Relaxed structures from a DFT study of a free-standing (001) film of 6 cation layers cut from anatase (I41/amd) TiO2; 2×2 cell, with 1 × (O replaced by 2 Cl) on each face per 57 Å² cell

They can include metastable forms, forms that only their symmetry keeps from distorting, and reference structures, such as a clean host or a free molecule. Many lattices were held, and may come from another functional. Learned potentials proposed many of the starting structures, and made any amorphous part.

A film (4 Cl, 46 O and 24 Ti atoms), relaxed in r2SCAN+rVV10:
74
Lattice="7.5494 0 0 0 7.5494 0 0 0 30.9" pbc="T T F"
Cl 3.756 3.893 6.99
Cl 0.002 1.852 8.262
O 0.004 5.69 9.029
O 3.779 1.823 9.083
Ti 3.774 3.563 9.206
O 3.777 5.803 9.226
Ti 0.002 3.955 9.588
Ti 3.777 7.456 9.633
Ti 0.003 7.373 9.654
O 1.876 3.722 9.843
O 5.676 3.726 9.84
O 1.842 0.087 9.97
O 5.712 0.083 9.97
O 0.001 3.874 11.421
O 3.776 3.692 11.451
O 0.003 7.398 11.538
O 3.777 7.544 11.569
Ti 1.967 3.77 11.819
Ti 5.583 3.771 11.815
Ti 1.902 0.003 11.935
Ti 5.651 0.001 11.933
O 1.808 1.886 12.281
O 5.745 1.886 12.274
O 1.937 5.639 12.276
O 5.616 5.64 12.277
O 1.91 3.762 13.845
O 5.642 3.763 13.839
O 1.878 7.542 13.881
O 5.675 7.542 13.881
Ti 1.882 1.898 14.267
Ti 5.671 1.901 14.256
Ti 1.89 5.63 14.256
Ti 5.662 5.629 14.257
O 0.002 1.907 14.668
O 3.776 1.879 14.65
O 0 5.625 14.654
O 3.778 5.649 14.666
O 5.664 1.905 16.233
O 1.888 5.648 16.235
O 5.665 5.625 16.247
O 1.889 1.88 16.251
Ti 3.783 1.898 16.634
Ti 7.544 1.9 16.644
Ti 0.003 5.629 16.644
Ti 3.775 5.629 16.645
O 3.786 7.542 17.02
O 7.541 7.541 17.02
O 0.022 3.763 17.062
O 3.756 3.762 17.056
O 3.859 1.886 18.62
O 7.47 1.885 18.627
O 0.051 5.639 18.623
O 3.729 5.639 18.624
Ti 0.015 0 18.968
Ti 3.765 0.003 18.966
Ti 0.082 3.771 19.085
Ti 3.698 3.769 19.082
O 1.89 7.543 19.332
O 1.89 3.69 19.449
O 5.664 7.396 19.363
O 5.665 3.874 19.48
O 3.825 0.086 20.931
O 7.504 0.081 20.931
O 3.79 3.72 21.059
O 7.539 3.724 21.061
Ti 5.664 7.371 21.247
Ti 5.664 3.954 21.313
Ti 1.891 7.455 21.267
Ti 1.891 3.561 21.694
O 1.892 5.801 21.673
O 1.889 1.821 21.817
O 5.662 5.688 21.872
Cl 5.666 1.849 22.637
Cl 1.895 3.893 23.91
